Relaxed structures from a DFT study of an adatom of Os on free-standing monolayer 2H-MoTe2

They can include metastable forms and reference structures, such as a clean host or a free molecule. Learned potentials proposed many of the starting structures, and made any amorphous part.

A slab (Mo36OsTe72, net moment 2 μB), relaxed in rev-vdW-DF2:
109
Lattice="21.2289 0 0 -10.6145 18.3848 0 0 0 20" pbc="T T F"
Te 7.063 2.046 7.642
Te 10.614 2.045 7.621
Te 14.165 2.046 7.643
Te 5.303 5.095 7.642
Te 8.845 5.107 7.617
Te 12.385 5.107 7.617
Te 15.926 5.095 7.642
Te -3.536 8.169 7.62
Te 0 8.155 7.641
Te 3.537 8.169 7.621
Te 7.078 8.171 7.621
Te 10.615 8.173 7.617
Te 14.152 8.171 7.621
Te -5.308 11.239 7.62
Te -1.77 11.235 7.623
Te 1.77 11.235 7.623
Te 5.309 11.238 7.62
Te 8.854 11.246 7.643
Te 12.375 11.246 7.642
Te -3.553 14.309 7.641
Te 0 14.301 7.623
Te 3.552 14.308 7.641
Te -1.772 17.364 7.621
Te 1.771 17.364 7.62
Te 3.527 2.037 7.678
Te 17.701 2.036 7.678
Te -1.766 5.086 7.668
Te 1.766 5.087 7.667
Te -7.093 14.314 7.668
Te 7.093 14.313 7.668
Te 10.614 14.313 7.678
Te -5.328 17.372 7.668
Te 5.327 17.372 7.667
Te -0.001 1.988 7.808
Te -8.894 17.392 7.807
Te 8.893 17.392 7.811
Mo 7.095 -0.001 9.446
Mo 10.614 -0.002 9.429
Mo 14.133 -0.002 9.446
Mo 8.848 3.07 9.433
Mo 12.379 3.07 9.433
Mo -3.547 6.147 9.446
Mo 3.546 6.147 9.446
Mo 7.083 6.129 9.433
Mo 10.615 6.129 9.427
Mo 14.147 6.129 9.433
Mo -5.304 9.195 9.429
Mo -1.773 9.195 9.436
Mo 1.773 9.195 9.436
Mo 5.306 9.194 9.429
Mo 8.848 9.187 9.433
Mo 12.381 9.188 9.433
Mo -7.065 12.241 9.446
Mo 7.064 12.241 9.447
Mo -3.539 12.253 9.436
Mo 0 12.258 9.431
Mo 3.538 12.252 9.436
Mo -1.766 15.324 9.436
Mo 1.765 15.324 9.436
Mo 3.577 0.04 9.52
Mo 17.648 0.04 9.521
Mo 1.822 3.08 9.52
Mo 5.302 3.062 9.472
Mo 15.927 3.063 9.472
Mo 19.405 3.079 9.52
Mo 0.001 6.126 9.472
Mo 10.615 12.264 9.473
Mo -5.31 15.323 9.472
Mo 5.31 15.323 9.472
Mo 8.858 15.266 9.521
Mo 12.369 15.267 9.521
Mo 0.003 0.002 9.669
Te 10.614 2.043 11.239
Te 8.851 5.111 11.242
Te 12.378 5.111 11.242
Te 7.076 8.172 11.24
Te 10.615 8.165 11.242
Te 14.153 8.172 11.239
Te -1.766 11.238 11.244
Te 1.766 11.237 11.244
Te 0 14.297 11.244
Te 7.097 2.047 11.256
Te 14.131 2.047 11.255
Te 3.566 2.06 11.337
Te 17.661 2.061 11.338
Te 5.321 5.124 11.256
Te 15.908 5.124 11.256
Te -1.803 5.168 11.287
Te 1.803 5.168 11.288
Te -3.544 8.19 11.251
Te 0 8.191 11.254
Te 3.545 8.19 11.25
Te -5.295 11.222 11.251
Te 5.295 11.221 11.251
Te 8.838 11.215 11.256
Te 12.391 11.216 11.256
Te -7.041 14.241 11.288
Te 7.04 14.24 11.289
Te -3.522 14.291 11.254
Te 3.521 14.29 11.253
Te 10.614 14.266 11.338
Te -5.238 17.363 11.288
Te -1.751 17.361 11.25
Te 1.75 17.361 11.251
Te 5.237 17.363 11.289
Te -0.001 2.332 11.471
Te -8.596 17.219 11.471
Te 8.595 17.22 11.471
Os -0.001 0.001 12.383

A slab (Mo36OsTe72, charge -1, net moment 1 μB), relaxed in rev-vdW-DF2:
109
Lattice="21.2289 0 0 -10.6145 18.3848 0 0 0 20" pbc="T T F"
Te 7.054 2.038 7.639
Te 10.61 2.04 7.621
Te 14.165 2.042 7.647
Te 5.292 5.088 7.64
Te 8.836 5.101 7.623
Te 12.381 5.103 7.617
Te 15.925 5.098 7.633
Te -3.534 8.174 7.611
Te 0.001 8.165 7.63
Te 3.536 8.174 7.619
Te 7.072 8.167 7.621
Te 10.611 8.17 7.617
Te 14.152 8.17 7.621
Te -5.302 11.236 7.611
Te -1.763 11.238 7.618
Te 1.774 11.239 7.618
Te 5.31 11.24 7.619
Te 8.852 11.246 7.648
Te 12.378 11.242 7.633
Te -3.541 14.302 7.629
Te 0.007 14.3 7.619
Te 3.559 14.31 7.646
Te -1.767 17.359 7.619
Te 1.775 17.362 7.618
Te 3.506 2.024 7.689
Te 17.695 2.037 7.666
Te -1.767 5.097 7.66
Te 1.761 5.1 7.651
Te -7.082 14.305 7.66
Te 7.094 14.316 7.657
Te 10.613 14.306 7.666
Te -5.316 17.359 7.651
Te 5.331 17.369 7.658
Te -0.012 2.008 7.766
Te -8.878 17.369 7.764
Te 8.921 17.407 7.85
Mo 8.84 3.059 9.432
Mo 12.374 3.067 9.432
Mo 3.538 6.149 9.44
Mo 7.07 6.126 9.432
Mo 10.612 6.126 9.426
Mo 14.147 6.126 9.428
Mo -3.551 6.157 9.437
Mo -5.299 9.197 9.422
Mo -1.77 9.198 9.428
Mo 1.77 9.202 9.431
Mo 5.305 9.197 9.428
Mo 8.844 9.182 9.432
Mo 12.379 9.188 9.428
Mo -7.058 12.23 9.437
Mo 3.54 12.249 9.434
Mo -3.533 12.252 9.428
Mo 0.006 12.259 9.428
Mo 7.057 12.25 9.445
Mo -1.76 15.315 9.431
Mo 1.765 15.325 9.434
Mo -3.519 18.374 9.44
Mo 0.004 18.379 9.428
Mo 3.523 18.37 9.445
Mo 17.627 0.052 9.513
Mo 1.779 3.105 9.503
Mo 5.295 3.056 9.466
Mo 15.931 3.072 9.465
Mo 19.401 3.085 9.502
Mo 0.004 6.143 9.46
Mo 10.627 12.26 9.466
Mo 8.859 15.24 9.513
Mo -5.291 15.315 9.46
Mo 5.321 15.328 9.471
Mo 12.374 15.26 9.502
Mo -7.035 18.371 9.503
Mo 0.093 0.05 9.641
Te 10.61 2.039 11.237
Te 14.137 2.045 11.245
Te 8.843 5.105 11.236
Te 12.378 5.108 11.238
Te -3.542 8.192 11.244
Te -0.001 8.195 11.249
Te 3.541 8.19 11.244
Te 7.071 8.168 11.238
Te 10.613 8.164 11.238
Te 14.155 8.172 11.229
Te -5.29 11.221 11.244
Te -1.763 11.238 11.237
Te 1.768 11.239 11.243
Te 8.84 11.22 11.245
Te -3.516 14.285 11.25
Te 0.004 14.295 11.243
Te 3.528 14.293 11.247
Te -1.75 17.355 11.244
Te 3.533 2.039 11.302
Te 7.081 2.036 11.252
Te 17.665 2.065 11.33
Te 5.305 5.113 11.251
Te 15.912 5.127 11.251
Te -1.801 5.17 11.268
Te 1.79 5.168 11.28
Te 5.296 11.223 11.251
Te 12.396 11.216 11.251
Te -7.037 14.24 11.268
Te 7.048 14.247 11.293
Te 10.622 14.266 11.33
Te -5.242 17.35 11.28
Te 1.754 17.359 11.251
Te 5.248 17.364 11.293
Te -0.024 2.306 11.448
Te -8.628 17.211 11.447
Te 8.629 17.239 11.453
Os 0.014 0.007 12.389

A slab (Mo36OsTe72, charge -2, net moment 2 μB), relaxed in r2SCAN+rVV10:
109
Lattice="21.2375 0 0 -10.6187 18.3922 0 0 0 20" pbc="T T F"
Te 12.388 5.11 7.649
Te -3.531 8.185 7.642
Te 10.619 8.174 7.65
Te 14.166 8.178 7.648
Te -5.296 11.242 7.642
Te -1.764 11.243 7.648
Te 3.498 2.02 7.726
Te 7.053 2.038 7.671
Te 10.617 2.041 7.653
Te 14.18 2.054 7.684
Te 17.697 2.09 7.66
Te -1.766 5.11 7.696
Te 1.758 5.099 7.683
Te 5.291 5.09 7.671
Te 8.838 5.103 7.657
Te 15.93 5.123 7.661
Te 0.002 8.172 7.657
Te 3.536 8.176 7.654
Te 7.076 8.174 7.653
Te 1.771 11.241 7.652
Te 5.311 11.248 7.656
Te 12.402 11.235 7.66
Te 8.869 11.253 7.684
Te -7.077 14.307 7.696
Te -3.541 14.308 7.657
Te 0.002 14.306 7.652
Te 3.538 14.304 7.657
Te 7.092 14.323 7.71
Te 10.657 14.281 7.66
Te -5.325 17.365 7.683
Te -1.77 17.367 7.654
Te 1.778 17.368 7.656
Te 5.332 17.372 7.71
Te -0.028 2.006 7.792
Te -8.896 17.365 7.792
Te 8.873 17.385 7.935
Mo 8.843 3.057 9.447
Mo 12.38 3.075 9.447
Mo 7.069 6.13 9.447
Mo 10.617 6.13 9.441
Mo 14.154 6.143 9.444
Mo -5.295 9.205 9.438
Mo -1.767 9.204 9.444
Mo 1.765 9.202 9.447
Mo 5.306 9.198 9.444
Mo 8.853 9.184 9.447
Mo 12.397 9.186 9.444
Mo -3.531 12.26 9.444
Mo 0 12.261 9.443
Mo -1.766 15.32 9.447
Mo 0 18.388 9.444
Mo 14.136 -0.001 9.462
Mo 17.588 0.18 9.531
Mo 1.764 3.102 9.518
Mo 5.295 3.058 9.482
Mo 15.952 3.109 9.481
Mo 19.396 3.094 9.517
Mo 3.536 6.147 9.457
Mo -3.554 6.173 9.454
Mo 0.008 6.157 9.475
Mo -7.05 12.228 9.453
Mo 7.066 12.243 9.462
Mo 3.528 12.263 9.451
Mo 10.668 12.26 9.481
Mo 8.949 15.142 9.531
Mo 12.377 15.25 9.517
Mo -5.282 15.321 9.475
Mo 1.766 15.316 9.451
Mo 5.261 15.298 9.489
Mo -7.05 18.369 9.518
Mo -3.528 18.381 9.457
Mo 0.092 0.053 9.645
Te 10.617 2.041 11.236
Te 14.152 2.058 11.239
Te 8.845 5.107 11.232
Te 12.385 5.115 11.236
Te -3.538 8.203 11.246
Te 3.541 8.192 11.242
Te 7.076 8.175 11.237
Te 10.622 8.168 11.236
Te 14.169 8.18 11.233
Te -5.284 11.227 11.246
Te -1.764 11.243 11.238
Te 1.764 11.24 11.241
Te 5.298 11.231 11.246
Te 8.858 11.227 11.239
Te -0.002 14.3 11.241
Te -1.754 17.363 11.242
Te 1.757 17.365 11.246
Te 3.527 2.036 11.296
Te 7.081 2.037 11.25
Te 5.304 5.115 11.251
Te -1.797 5.178 11.263
Te 1.785 5.164 11.279
Te 15.917 5.152 11.255
Te 0 8.201 11.253
Te 12.42 11.208 11.255
Te -7.033 14.247 11.263
Te -3.516 14.291 11.253
Te 3.506 14.286 11.27
Te 7.047 14.255 11.279
Te -5.254 17.356 11.279
Te 5.25 17.367 11.278
Te 17.664 2.125 11.368
Te 10.672 14.236 11.368
Te -8.659 17.218 11.45
Te 8.607 17.231 11.381
Te -0.037 2.283 11.45
Os 10.592 18.376 12.358

A slab (Mo36OsTe72, charge -2), relaxed in rev-vdW-DF2:
109
Lattice="21.2289 0 0 -10.6145 18.3848 0 0 0 20" pbc="T T F"
Te 3.522 2.034 7.636
Te 7.059 2.038 7.609
Te 10.615 2.04 7.593
Te 14.17 2.038 7.609
Te 17.707 2.034 7.636
Te -1.761 5.103 7.615
Te 1.762 5.103 7.615
Te 5.294 5.095 7.609
Te 8.841 5.104 7.593
Te 12.389 5.104 7.593
Te 15.935 5.095 7.609
Te -3.533 8.175 7.587
Te 0 8.166 7.601
Te 3.533 8.175 7.587
Te 7.074 8.172 7.593
Te 10.615 8.176 7.592
Te 14.156 8.172 7.594
Te -5.301 11.238 7.586
Te -1.766 11.237 7.588
Te 1.767 11.237 7.588
Te 5.301 11.238 7.586
Te 8.849 11.252 7.609
Te 12.38 11.252 7.609
Te -7.077 14.308 7.615
Te -3.543 14.302 7.601
Te 0 14.297 7.587
Te 3.543 14.302 7.602
Te 7.077 14.308 7.615
Te 10.614 14.317 7.634
Te -5.314 17.36 7.614
Te -1.768 17.358 7.587
Te 1.769 17.357 7.587
Te 5.315 17.359 7.614
Te 0 2.001 7.737
Te -8.882 17.385 7.737
Te 8.883 17.385 7.738
Mo 5.299 3.06 9.43
Mo 8.846 3.062 9.401
Mo 12.384 3.063 9.401
Mo 15.93 3.06 9.43
Mo 0 6.142 9.427
Mo 7.075 6.129 9.401
Mo 10.615 6.128 9.398
Mo 14.155 6.129 9.401
Mo -3.535 6.155 9.408
Mo 3.535 6.154 9.408
Mo -5.299 9.198 9.396
Mo -1.769 9.202 9.4
Mo 1.77 9.203 9.401
Mo 5.299 9.198 9.396
Mo 8.844 9.193 9.401
Mo 12.385 9.193 9.401
Mo -7.052 12.246 9.407
Mo 7.052 12.246 9.408
Mo -3.53 12.251 9.4
Mo 0 12.257 9.398
Mo 3.53 12.251 9.4
Mo 10.615 12.266 9.429
Mo -5.296 15.315 9.427
Mo -1.76 15.317 9.4
Mo 1.76 15.317 9.401
Mo 5.296 15.315 9.427
Mo -3.518 18.369 9.408
Mo 0 18.376 9.397
Mo 3.518 18.369 9.408
Mo 3.593 0.012 9.458
Mo 17.636 0.012 9.459
Mo 1.807 3.106 9.459
Mo 19.422 3.105 9.459
Mo 8.831 15.266 9.458
Mo 12.398 15.266 9.458
Mo 0.001 0.001 9.562
Te 7.082 2.036 11.215
Te 10.615 2.038 11.204
Te 14.147 2.036 11.215
Te 5.304 5.115 11.215
Te 8.845 5.107 11.206
Te 12.385 5.107 11.206
Te 15.925 5.115 11.215
Te -1.787 5.158 11.244
Te 1.788 5.159 11.245
Te -3.538 8.189 11.215
Te 0 8.192 11.217
Te 3.538 8.189 11.215
Te 7.072 8.174 11.204
Te 10.615 8.172 11.206
Te 14.158 8.174 11.204
Te -5.292 11.227 11.215
Te -1.764 11.239 11.211
Te 1.764 11.239 11.211
Te 5.292 11.227 11.215
Te 8.837 11.234 11.214
Te 12.392 11.234 11.215
Te -7.042 14.258 11.243
Te -3.521 14.29 11.216
Te 0 14.294 11.212
Te 3.521 14.29 11.216
Te 7.042 14.258 11.244
Te -5.254 17.354 11.244
Te -1.754 17.355 11.215
Te 1.754 17.355 11.215
Te 5.255 17.354 11.245
Te 3.542 2.045 11.272
Te 17.688 2.045 11.272
Te 10.615 14.294 11.273
Te 0.001 2.252 11.396
Te -8.666 17.259 11.394
Te 8.667 17.259 11.394
Os 0.001 0 12.414
